Relaxed structures from a DFT study of Mg on Al's site at the antiphase boundary on (110) in AlAs (F-43m)

They can include metastable forms and reference structures, such as a clean host or a free molecule. Learned potentials proposed many of the starting structures, and made any amorphous part.

A guest at one site (Al107As108Mg, charge -1), relaxed in r2SCAN:
216
Lattice="0 11.3577 0 -12.0466 0 0 0 0 36.3408" pbc="T T T"
Al -6.023 3.049 0.909
Al -10.039 3.055 0.918
Al -2.008 3.055 0.918
As -8.026 4.47 0.88
As -4.021 4.47 0.881
As 0 4.474 0.889
Al -10.043 8.74 0.908
Al -2.004 8.74 0.908
Al -6.024 8.756 0.903
As -8.037 10.164 0.89
As -4.01 10.164 0.89
As 0 10.162 0.853
Al -8.039 0.226 2.903
Al -4.008 0.226 2.903
Al 0 0.205 2.873
As -10.044 1.646 2.935
As -6.023 1.637 2.927
As -2.003 1.646 2.935
Al -8.015 5.911 2.872
Al -4.032 5.911 2.872
Al 0 5.902 2.893
As -10.027 7.304 2.908
As -6.024 7.344 2.912
As -2.02 7.304 2.908
As 0 10.11 4.786
Al -10.011 3.11 4.946
Al -6.024 3.085 4.938
Al -2.037 3.11 4.946
As -8.01 4.516 4.863
As -4.037 4.516 4.863
As 0 4.488 4.879
Al -10.054 8.755 4.915
Al -6.023 8.777 4.937
Al -1.992 8.755 4.915
As -8.041 10.165 4.889
As -4.005 10.165 4.889
Mg -0.001 0.121 6.935
As -6.024 1.532 6.889
As -9.974 1.619 6.891
As -2.074 1.62 6.891
As -10.039 7.226 6.898
As -6.023 7.232 6.897
As -2.008 7.226 6.898
Al -8.047 0.116 6.989
Al -4.001 0.115 6.989
Al -8.032 5.772 6.985
Al -4.015 5.772 6.985
Al 0 5.767 6.986
Al -8.025 4.183 8.974
Al -4.022 4.183 8.975
Al 0 4.171 8.966
Al -8.051 9.85 8.955
Al -3.996 9.85 8.955
Al -0.001 9.822 8.958
As -10.024 2.738 9.068
As -6.023 2.711 9.05
As -2.023 2.738 9.068
As -10.032 8.36 9.086
As -6.024 8.41 9.059
As -2.017 8.359 9.087
Al -10.052 1.172 11.005
Al -6.023 1.172 11.009
Al -1.995 1.172 11.005
Al -10.023 6.832 11.023
Al -2.024 6.831 11.024
Al -6.024 6.871 11.021
As -8.009 5.444 11.091
As -4.038 5.443 11.091
As 0 5.447 11.078
As -8.036 11.131 11.066
As -4.011 11.131 11.066
As 0 11.111 11.085
As -10.039 2.611 13.027
As -6.024 2.599 13.035
As -2.008 2.611 13.027
As -10.04 8.294 13.027
As -6.024 8.308 13.033
As -2.007 8.294 13.027
Al -8.025 4.021 13.065
Al -4.022 4.021 13.065
Al 0 4.029 13.058
Al -8.037 9.717 13.054
Al -4.01 9.717 13.054
Al 0 9.72 13.071
Al -10.042 1.197 15.042
Al -6.024 1.187 15.046
Al -2.005 1.197 15.042
Al -10.038 6.876 15.039
Al -6.024 6.877 15.039
Al -2.009 6.876 15.039
As -8.03 5.456 15.064
As -4.017 5.456 15.064
As 0 5.457 15.062
As -8.035 11.134 15.065
As -4.012 11.134 15.065
As 0 11.135 15.082
As -10.039 2.618 17.064
As -6.024 2.615 17.063
As -2.008 2.618 17.064
Al -8.031 4.038 17.059
Al -4.017 4.038 17.059
Al 0 4.04 17.057
As -10.04 8.293 17.065
As -6.024 8.295 17.063
As -2.007 8.293 17.065
Al -8.033 9.714 17.058
Al -4.014 9.715 17.058
Al 0 9.716 17.069
Al -10.039 1.2 19.073
Al -6.024 1.198 19.073
Al -2.008 1.2 19.073
As -8.03 5.458 19.064
As -4.017 5.458 19.064
As 0 5.458 19.064
Al -10.039 6.877 19.075
Al -6.024 6.878 19.073
Al -2.008 6.877 19.074
As -8.032 11.137 19.062
As -4.015 11.137 19.062
As 0 11.138 19.07
As -10.039 2.62 21.097
As -6.024 2.619 21.097
As -2.008 2.62 21.097
Al -8.031 4.037 21.059
Al -4.016 4.037 21.059
Al 0 4.037 21.058
As -10.039 8.298 21.097
As -6.024 8.299 21.096
As -2.008 8.298 21.097
Al -8.032 9.717 21.058
Al -4.015 9.717 21.058
Al 0 9.716 21.062
Al -10.039 1.18 23.099
Al -6.024 1.179 23.099
Al -2.008 1.18 23.099
As -8.031 5.452 23.052
As -4.016 5.452 23.053
As 0 5.452 23.052
Al -10.039 6.858 23.099
Al -6.024 6.859 23.099
Al -2.008 6.858 23.099
As -8.031 11.131 23.052
As -4.016 11.131 23.052
As 0 11.132 23.054
As -10.039 2.713 25.063
As -6.024 2.712 25.063
As -2.008 2.713 25.063
As -10.039 8.391 25.063
As -6.024 8.392 25.063
As -2.008 8.391 25.063
Al -8.031 4.174 25.154
Al -4.016 4.174 25.155
Al 0 4.174 25.155
Al -8.032 9.852 25.155
Al -4.015 9.852 25.155
Al 0 9.852 25.154
Al -8.032 0.081 27.137
Al -4.015 0.081 27.137
Al 0 0.082 27.133
Al -8.031 5.76 27.136
Al -4.016 5.76 27.136
Al 0 5.76 27.137
As -10.039 1.543 27.227
As -6.024 1.541 27.228
As -2.008 1.542 27.227
As -10.039 7.22 27.227
As -6.024 7.222 27.228
As -2.008 7.22 27.227
Al -10.039 3.076 29.192
Al -6.024 3.074 29.193
Al -2.009 3.076 29.192
As -8.031 4.481 29.237
As -4.017 4.481 29.237
As 0 4.481 29.238
Al -10.039 8.754 29.191
Al -6.024 8.755 29.192
Al -2.008 8.754 29.191
As -8.032 10.161 29.238
As -4.015 10.161 29.238
As 0 10.16 29.232
Al -8.032 0.217 31.235
Al -4.015 0.217 31.234
Al 0 0.218 31.225
As -10.039 1.636 31.194
As -6.024 1.634 31.194
As -2.008 1.636 31.194
Al -8.03 5.897 31.232
Al -4.017 5.897 31.232
Al 0 5.896 31.233
As -10.039 7.313 31.192
As -6.024 7.315 31.193
As -2.008 7.313 31.192
Al -10.039 3.059 33.218
Al -6.023 3.055 33.219
Al -2.009 3.059 33.218
As -8.03 4.476 33.226
As -4.017 4.476 33.226
As 0 4.477 33.228
Al -10.039 8.733 33.216
Al -6.023 8.736 33.218
Al -2.008 8.733 33.216
As -8.032 10.153 33.228
As -4.015 10.153 33.228
As 0 10.152 33.212
Al -8.036 0.219 35.234
Al -4.011 0.219 35.234
Al 0 0.219 35.211
As -10.04 1.643 35.227
As -6.024 1.634 35.225
As -2.007 1.643 35.227
Al -8.03 5.896 35.233
Al -4.017 5.896 35.233
Al 0 5.895 35.237
As -10.038 7.316 35.226
As -6.023 7.321 35.229
As -2.009 7.316 35.227

A guest at one site (Al107As108Mg, charge -1), relaxed in r2SCAN:
216
Lattice="0 11.3577 0 -12.0466 0 0 0 0 36.3408" pbc="T T T"
Al -10.04 3.035 0.899
Al -6.03 3.061 0.918
Al -2.002 3.061 0.919
As -12.042 4.479 0.895
As -8.037 4.479 0.895
As -4.016 4.476 0.894
Al -10.04 8.733 0.907
Al -6.008 8.744 0.888
Al -2.024 8.743 0.888
As -8.021 10.137 0.868
As -0.012 10.137 0.868
As -4.016 10.176 0.878
As -10.04 1.592 2.846
Al -12.029 0.215 2.862
Al -8.05 0.215 2.862
Al -4.016 0.236 2.892
As -6.034 1.636 2.928
As -1.999 1.636 2.928
Al -8.008 5.918 2.9
Al -4.016 5.912 2.896
Al -0.025 5.918 2.9
As -10.04 7.316 2.92
As -6.01 7.346 2.906
As -2.022 7.346 2.906
Mg -10.039 3.071 4.95
Al -6.033 3.113 4.925
Al -2 3.113 4.925
As -7.966 4.546 4.874
As -4.016 4.482 4.877
As -0.066 4.546 4.874
Al -10.04 8.759 4.928
Al -6.03 8.768 4.932
Al -2.003 8.768 4.932
As -12.042 10.173 4.879
As -8.037 10.173 4.879
As -4.016 10.17 4.883
As -6.033 1.547 6.883
As -1.999 1.547 6.883
As -10.039 7.215 6.892
As -6.022 7.234 6.91
As -2.01 7.234 6.91
Al -12.045 0.066 7.008
Al -8.034 0.066 7.008
Al -4.016 0.102 6.981
As -10.039 1.487 6.994
Al -8.017 5.764 6.968
Al -4.016 5.768 6.974
Al -0.015 5.764 6.968
Al -12.034 4.168 8.955
Al -8.045 4.168 8.955
Al -4.016 4.169 8.954
Al -8.008 9.83 8.97
Al -0.024 9.83 8.969
Al -4.016 9.868 8.969
As -10.04 2.696 9.114
As -6.028 2.714 9.052
As -2.005 2.714 9.052
As -10.04 8.394 9.054
As -6.001 8.388 9.081
As -2.032 8.388 9.081
Al -6.028 1.183 11.012
Al -2.004 1.183 11.012
Al -6.017 6.847 11.023
Al -2.015 6.847 11.023
Al -10.039 6.859 11.009
Al -10.039 1.18 11.051
As -4.016 5.436 11.075
As -8.031 5.452 11.068
As -0.001 5.452 11.068
As -8.032 11.129 11.073
As -4.016 11.143 11.078
As 0 11.129 11.073
As -6.028 2.619 13.03
As -2.004 2.619 13.03
As -10.039 8.299 13.026
As -6.022 8.297 13.031
As -2.011 8.297 13.031
As -10.04 2.622 13.056
Al -8.033 4.041 13.059
Al -4.016 4.029 13.062
Al 0.001 4.041 13.059
Al -8.03 9.716 13.058
Al -4.016 9.718 13.058
Al -0.002 9.716 13.058
Al -6.026 1.2 15.042
Al -2.006 1.2 15.042
Al -10.039 6.882 15.04
Al -6.023 6.88 15.044
Al -2.01 6.88 15.044
Al -10.04 1.2 15.058
As -8.031 5.464 15.064
As -4.016 5.459 15.063
As -0.001 5.464 15.064
As -8.032 11.137 15.066
As -4.016 11.141 15.063
As 0 11.137 15.066
As -10.04 2.622 17.073
As -6.025 2.62 17.062
As -2.008 2.62 17.063
Al -8.032 4.043 17.059
Al -4.016 4.041 17.059
Al -0.001 4.043 17.059
As -10.04 8.299 17.063
As -6.023 8.299 17.065
As -2.01 8.299 17.065
Al -8.031 9.719 17.06
Al -4.016 9.722 17.059
Al -0.001 9.719 17.06
Al -10.04 1.202 19.08
Al -6.024 1.203 19.074
Al -2.008 1.203 19.074
As -8.031 5.462 19.063
As -4.016 5.461 19.063
As -0.001 5.462 19.063
Al -10.04 6.881 19.074
Al -6.023 6.881 19.075
Al -2.009 6.881 19.075
As -8.032 11.14 19.064
As -4.016 11.142 19.063
As -0.001 11.14 19.064
As -10.04 2.623 21.099
As -6.024 2.622 21.096
As -2.008 2.622 21.096
Al -8.032 4.04 21.059
Al -4.016 4.039 21.059
Al -0.001 4.04 21.059
As -10.04 8.301 21.096
As -6.023 8.301 21.096
As -2.009 8.301 21.096
Al -8.031 9.718 21.059
Al -4.016 9.719 21.058
Al -0.001 9.718 21.059
Al -10.04 1.18 23.1
Al -6.024 1.181 23.1
Al -2.008 1.181 23.1
As -8.031 5.455 23.052
As -4.016 5.454 23.052
As -0.001 5.455 23.052
Al -10.04 6.86 23.1
Al -6.024 6.86 23.1
Al -2.009 6.86 23.1
As -8.032 11.132 23.052
As -4.016 11.133 23.052
As -0.001 11.132 23.052
As -10.04 2.713 25.06
As -6.024 2.713 25.062
As -2.008 2.713 25.062
As -10.04 8.392 25.062
As -6.024 8.392 25.062
As -2.009 8.392 25.062
Al -8.032 4.174 25.154
Al -4.016 4.173 25.155
Al -0.001 4.174 25.154
Al -8.032 9.852 25.155
Al -4.016 9.853 25.155
Al -0.001 9.852 25.155
Al -8.032 0.081 27.136
Al -4.016 0.082 27.137
Al -0.001 0.081 27.136
Al -8.031 5.76 27.137
Al -4.016 5.759 27.137
Al -0.001 5.76 27.137
As -10.04 1.542 27.223
As -6.024 1.542 27.227
As -2.008 1.542 27.227
As -10.04 7.22 27.226
As -6.023 7.22 27.226
As -2.009 7.22 27.226
Al -10.04 3.076 29.186
Al -6.025 3.075 29.194
Al -2.008 3.075 29.194
As -8.032 4.482 29.236
As -4.016 4.48 29.237
As -0.001 4.482 29.236
Al -10.04 8.753 29.192
Al -6.023 8.753 29.191
Al -2.009 8.753 29.191
As -8.031 10.158 29.234
As -4.016 10.16 29.236
As -0.001 10.158 29.234
Al -8.032 0.214 31.231
Al -4.016 0.217 31.234
Al 0 0.214 31.231
As -10.04 1.632 31.179
As -6.025 1.633 31.192
As -2.007 1.633 31.192
Al -8.031 5.897 31.233
Al -4.016 5.894 31.234
Al -0.001 5.897 31.233
As -10.04 7.314 31.192
As -6.022 7.313 31.19
As -2.01 7.313 31.19
Al -10.04 3.055 33.2
Al -6.028 3.055 33.218
Al -2.005 3.055 33.218
As -8.033 4.476 33.224
As -4.016 4.468 33.224
As 0 4.476 33.224
Al -10.04 8.732 33.22
Al -6.023 8.733 33.217
Al -2.01 8.733 33.217
As -8.031 10.151 33.224
As -4.016 10.155 33.228
As -0.002 10.151 33.224
Al -12.044 0.217 35.23
Al -8.035 0.217 35.23
Al -4.016 0.232 35.228
As -10.04 1.641 35.198
As -6.029 1.644 35.229
As -2.004 1.644 35.229
Al -8.031 5.889 35.239
Al -4.016 5.885 35.232
Al -0.001 5.889 35.239
As -10.04 7.311 35.225
As -6.019 7.308 35.219
As -2.013 7.308 35.219

A guest at one site (Al107As108Mg, charge -1), relaxed in r2SCAN:
216
Lattice="0 11.3577 0 -12.0466 0 0 0 0 36.3408" pbc="T T T"
As 0 10.092 0.811
Al -10.018 3.07 0.925
Al -6.023 3.065 0.914
Al -2.028 3.07 0.925
As -8.019 4.498 0.876
As -4.028 4.498 0.876
As 0 4.473 0.889
Al -10.053 8.727 0.88
Al -1.994 8.727 0.88
Al -6.023 8.757 0.906
As -8.041 10.157 0.896
As -4.005 10.156 0.896
Mg 0 0.214 2.888
Al -8.041 0.253 2.89
Al -4.006 0.253 2.89
As -6.023 1.635 2.926
As -9.976 1.696 2.926
As -2.071 1.696 2.926
Al -8.031 5.913 2.886
Al -4.015 5.913 2.886
Al 0 5.903 2.887
As -10.04 7.322 2.921
As -6.023 7.33 2.921
As -2.006 7.322 2.921
Al -10.013 3.098 4.908
Al -6.023 3.088 4.921
Al -2.033 3.098 4.908
As -8.015 4.513 4.894
As -4.031 4.513 4.894
As 0 4.482 4.879
Al -6.023 8.777 4.924
As -8.043 10.16 4.872
As -4.004 10.16 4.873
Al -10.054 8.742 4.953
Al -1.993 8.742 4.953
As 0 10.099 4.964
As -10.043 1.549 6.881
As -6.023 1.538 6.886
As -2.003 1.549 6.881
As -10.023 7.196 6.911
As -6.023 7.244 6.903
As -2.024 7.196 6.911
Al -8.04 0.085 6.969
Al -4.007 0.085 6.969
Al 0 0.072 6.998
Al -8.009 5.764 7
Al -4.038 5.763 7
Al 0 5.755 6.978
Al -8.022 4.162 8.966
Al -4.024 4.162 8.966
Al 0 4.167 8.958
Al -8.037 9.859 8.958
Al -4.01 9.859 8.959
Al 0 9.868 8.984
As -10.037 2.71 9.053
As -6.023 2.695 9.061
As -2.01 2.71 9.053
As -10.041 8.394 9.061
As -6.023 8.409 9.067
As -2.005 8.394 9.061
Al -10.04 1.183 11.015
Al -6.023 1.171 11.018
Al -2.007 1.183 11.015
Al -10.039 6.861 11.014
Al -6.023 6.862 11.014
Al -2.007 6.861 11.014
As -8.03 5.454 11.07
As -4.017 5.454 11.07
As 0 5.453 11.067
As -8.035 11.131 11.073
As -4.011 11.131 11.073
As 0 11.134 11.095
As -10.039 2.624 13.028
As -6.023 2.621 13.026
As -2.008 2.624 13.028
As -10.04 8.297 13.031
As -6.023 8.3 13.029
As -2.007 8.297 13.031
Al -8.03 4.041 13.057
Al -4.016 4.041 13.057
Al 0 4.042 13.056
Al -8.033 9.716 13.058
Al -4.014 9.716 13.058
Al 0 9.716 13.072
Al -10.039 1.203 15.042
Al -6.023 1.202 15.041
Al -2.008 1.203 15.042
Al -10.039 6.88 15.044
Al -6.023 6.881 15.042
Al -2.008 6.88 15.044
As -8.03 5.461 15.063
As -4.017 5.461 15.063
As 0 5.461 15.062
As -8.031 11.141 15.061
As -4.015 11.141 15.061
As 0 11.142 15.071
As -10.038 2.621 17.062
As -6.023 2.62 17.061
As -2.008 2.621 17.062
Al -8.03 4.042 17.059
Al -4.016 4.042 17.059
Al 0 4.042 17.058
As -10.039 8.299 17.063
As -6.023 8.3 17.062
As -2.008 8.299 17.063
Al -8.031 9.722 17.058
Al -4.015 9.722 17.058
Al 0 9.721 17.063
Al -10.039 1.202 19.075
Al -6.023 1.202 19.074
Al -2.008 1.202 19.075
As -8.031 5.462 19.061
As -4.016 5.462 19.061
As 0 5.462 19.061
Al -10.039 6.881 19.075
Al -6.023 6.882 19.074
Al -2.008 6.881 19.075
As -8.031 11.141 19.061
As -4.015 11.141 19.061
As 0 11.141 19.064
As -10.039 2.622 21.095
As -6.023 2.621 21.095
As -2.008 2.622 21.095
Al -8.031 4.039 21.059
Al -4.016 4.039 21.059
Al 0 4.039 21.059
As -10.039 8.3 21.095
As -6.023 8.301 21.095
As -2.008 8.3 21.095
Al -8.031 9.718 21.059
Al -4.015 9.718 21.059
Al 0 9.718 21.059
As 0 11.133 23.049
Al -10.039 1.18 23.1
Al -6.023 1.18 23.1
Al -2.008 1.18 23.1
As -8.031 5.453 23.051
As -4.016 5.453 23.051
As 0 5.453 23.051
Al -10.039 6.859 23.1
Al -6.023 6.859 23.1
Al -2.008 6.859 23.1
As -8.031 11.132 23.051
As -4.015 11.132 23.051
As -10.038 2.712 25.061
As -6.023 2.711 25.062
As -2.008 2.712 25.061
As -10.039 8.39 25.061
As -6.023 8.391 25.062
As -2.008 8.39 25.061
Al -8.03 4.172 25.155
Al -4.016 4.172 25.155
Al 0 4.172 25.155
Al -8.032 9.852 25.156
Al -4.015 9.852 25.156
Al 0 9.852 25.151
Al -8.032 0.079 27.139
Al -4.015 0.079 27.139
Al 0 0.081 27.13
Al -8.03 5.758 27.137
Al -4.017 5.758 27.137
Al 0 5.758 27.138
As -10.039 1.541 27.226
As -6.023 1.539 27.227
As -2.008 1.541 27.226
As -10.038 7.218 27.224
As -6.023 7.22 27.226
As -2.008 7.218 27.224
Al -10.038 3.075 29.195
Al -6.023 3.072 29.195
Al -2.008 3.075 29.195
As -8.03 4.479 29.235
As -4.017 4.479 29.235
As 0 4.48 29.237
Al -10.039 8.75 29.192
Al -2.007 8.75 29.192
Al -6.023 8.752 29.195
As -8.032 10.157 29.237
As -4.014 10.157 29.237
As 0 10.156 29.223
Al -8.035 0.215 31.235
Al -4.012 0.215 31.235
Al 0 0.215 31.217
As -10.04 1.634 31.192
As -6.023 1.626 31.19
As -2.007 1.634 31.192
Al -8.03 5.892 31.234
Al -4.017 5.892 31.235
Al 0 5.892 31.237
As -10.038 7.309 31.19
As -6.023 7.313 31.194
As -2.009 7.309 31.19
Al -10.039 3.047 33.228
Al -6.023 3.043 33.218
Al -2.007 3.047 33.228
As -8.026 4.463 33.221
As -4.02 4.463 33.221
As 0 4.468 33.227
Al -10.042 8.733 33.216
Al -6.023 8.746 33.215
Al -2.005 8.733 33.216
As -8.035 10.157 33.23
As -4.011 10.157 33.23
As 0 10.154 33.199
Al -8.038 0.22 35.244
Al -4.008 0.22 35.244
Al 0 0.189 35.227
As -10.046 1.638 35.239
As -6.023 1.635 35.235
As -2.001 1.638 35.239
Al -8.016 5.898 35.217
Al -4.031 5.898 35.217
Al 0 5.89 35.235
As -10.026 7.295 35.209
As -6.023 7.334 35.22
As -2.02 7.295 35.209

A guest at one site (Al107As108Mg, charge -1), relaxed in r2SCAN:
216
Lattice="0 11.3577 0 -12.0466 0 0 0 0 36.3408" pbc="T T T"
Mg -10.039 3.039 0.919
Al -6.034 3.093 0.904
Al -1.998 3.093 0.904
As -7.973 4.533 0.889
As -4.016 4.473 0.889
As -0.06 4.533 0.889
Al -10.039 8.742 0.904
Al -6.026 8.752 0.904
Al -2.006 8.752 0.904
As -12.045 10.166 0.891
As -8.034 10.166 0.891
As -4.016 10.169 0.89
Al -12.036 0.208 2.918
Al -8.043 0.208 2.918
Al -4.016 0.239 2.887
As -6.033 1.638 2.918
As -1.998 1.638 2.918
Al -8.009 5.915 2.867
Al -4.016 5.907 2.877
Al -0.023 5.915 2.868
As -10.039 7.314 2.922
As -6.01 7.339 2.935
As -2.022 7.339 2.935
As -10.039 1.57 3.031
Al -10.039 3.068 4.935
Al -6.03 3.083 4.915
Al -2.002 3.083 4.915
As -12.044 4.491 4.871
As -8.035 4.491 4.871
As -4.016 4.484 4.874
Al -10.039 8.75 4.923
Al -6.006 8.754 4.942
Al -2.026 8.754 4.942
As -8.016 10.135 4.902
As -0.016 10.135 4.902
As -4.016 10.179 4.89
As -6.027 1.548 6.891
As -2.005 1.548 6.891
As -10.039 1.556 6.912
As -10.039 7.214 6.894
As -6.018 7.209 6.902
As -2.014 7.209 6.902
Al -12.043 0.086 6.98
Al -8.036 0.086 6.98
Al -4.016 0.094 6.985
Al -4.016 5.746 6.982
Al -8.032 5.753 6.975
Al 0 5.753 6.975
Al -12.043 4.172 8.965
Al -8.035 4.172 8.965
Al -4.016 4.164 8.965
Al -8.032 9.854 8.961
Al -4.016 9.854 8.961
Al 0 9.854 8.961
As -10.039 2.71 9.082
As -6.028 2.711 9.06
As -2.004 2.711 9.06
As -10.039 8.391 9.056
As -6.023 8.392 9.06
As -2.009 8.392 9.06
Al -10.039 1.178 11.029
Al -6.025 1.178 11.016
Al -2.007 1.178 11.016
Al -10.039 6.861 11.015
Al -6.023 6.861 11.017
Al -2.009 6.861 11.017
As -8.031 5.456 11.071
As -4.016 5.453 11.069
As -0.001 5.456 11.071
As -8.032 11.129 11.074
As -4.016 11.132 11.071
As 0 11.129 11.074
As -10.039 2.622 13.035
As -6.024 2.621 13.026
As -2.008 2.621 13.026
As -10.039 8.299 13.028
As -6.023 8.3 13.029
As -2.009 8.3 13.029
Al -8.031 4.04 13.059
Al -4.016 4.039 13.057
Al -0.001 4.04 13.059
Al -8.031 9.716 13.061
Al -4.016 9.718 13.06
Al -0.001 9.716 13.061
Al -10.039 1.202 15.047
Al -6.024 1.203 15.042
Al -2.008 1.203 15.042
Al -10.039 6.88 15.043
Al -6.023 6.88 15.044
Al -2.009 6.88 15.044
As -8.031 5.462 15.062
As -4.016 5.46 15.061
As -0.001 5.462 15.062
As -8.031 11.141 15.062
As -4.016 11.141 15.061
As -0.001 11.141 15.062
As -10.039 2.621 17.063
As -6.024 2.62 17.061
As -2.008 2.62 17.061
Al -8.031 4.042 17.06
Al -4.016 4.042 17.059
Al -0.001 4.042 17.06
As -10.039 8.299 17.061
As -6.023 8.299 17.061
As -2.009 8.299 17.061
Al -8.031 9.721 17.06
Al -4.016 9.721 17.059
Al -0.001 9.721 17.06
Al -10.039 1.202 19.076
Al -6.024 1.202 19.075
Al -2.008 1.202 19.076
As -8.031 5.462 19.061
As -4.016 5.461 19.06
As -0.001 5.462 19.061
Al -10.039 6.881 19.076
Al -6.023 6.881 19.076
Al -2.009 6.881 19.076
As -8.031 11.14 19.061
As -4.016 11.141 19.061
As 0 11.14 19.061
As -10.039 2.622 21.092
As -6.024 2.621 21.094
As -2.008 2.621 21.094
Al -8.031 4.04 21.059
Al -4.016 4.039 21.06
Al -0.001 4.04 21.059
As -10.039 8.3 21.094
As -6.023 8.3 21.094
As -2.009 8.3 21.094
Al -8.031 9.718 21.059
Al -4.016 9.719 21.06
Al -0.001 9.718 21.059
As -8.031 5.454 23.05
As -0.001 5.454 23.05
As -8.031 11.132 23.05
As -0.001 11.132 23.049
Al -10.039 1.18 23.098
Al -6.024 1.181 23.102
Al -2.008 1.181 23.102
As -4.016 5.452 23.051
Al -10.039 6.859 23.102
Al -6.023 6.859 23.101
Al -2.009 6.859 23.101
As -4.016 11.133 23.05
As -10.039 2.713 25.054
As -6.024 2.712 25.062
As -2.008 2.712 25.062
As -10.039 8.391 25.061
As -6.023 8.391 25.06
As -2.009 8.391 25.06
Al -8.032 4.173 25.156
Al -4.016 4.172 25.157
Al 0 4.173 25.156
Al -8.031 9.851 25.155
Al -4.016 9.852 25.156
Al -0.001 9.851 25.155
Al -8.032 0.079 27.137
Al -4.016 0.08 27.139
Al 0 0.079 27.137
Al -8.031 5.76 27.139
Al -4.016 5.758 27.139
Al -0.001 5.76 27.139
As -10.039 1.542 27.217
As -6.025 1.54 27.227
As -2.007 1.54 27.227
As -10.039 7.221 27.226
As -6.023 7.22 27.225
As -2.009 7.22 27.225
Al -10.039 3.076 29.179
Al -6.028 3.074 29.196
Al -2.004 3.074 29.196
As -8.032 4.483 29.236
As -4.016 4.474 29.234
As 0 4.483 29.236
Al -10.039 8.752 29.198
Al -6.022 8.753 29.195
Al -2.01 8.753 29.195
As -8.03 10.158 29.235
As -4.016 10.162 29.239
As -0.002 10.158 29.235
Al -12.044 0.217 31.233
Al -8.034 0.217 31.233
Al -4.016 0.231 31.231
As -10.039 1.636 31.164
As -6.028 1.64 31.196
As -2.004 1.64 31.196
Al -8.031 5.891 31.243
Al -4.016 5.885 31.234
Al -0.001 5.891 31.243
As -10.039 7.308 31.193
As -6.019 7.304 31.186
As -2.013 7.304 31.186
Al -10.039 3.032 33.209
Al -6.031 3.061 33.229
Al -2.001 3.061 33.229
As -12.041 4.477 33.237
As -8.038 4.477 33.237
As -4.016 4.474 33.235
Al -10.039 8.731 33.22
Al -6.009 8.739 33.201
Al -2.024 8.739 33.201
As -8.019 10.134 33.211
As -0.013 10.133 33.211
As -4.016 10.173 33.221
As -10.039 1.582 35.148
Al -12.032 0.21 35.206
Al -8.047 0.21 35.206
Al -4.016 0.238 35.233
As -6.034 1.639 35.236
As -1.998 1.639 35.236
Al -8.01 5.91 35.248
Al -4.016 5.906 35.239
Al -0.021 5.91 35.248
As -10.039 7.316 35.23
As -6.012 7.341 35.216
As -2.02 7.341 35.216
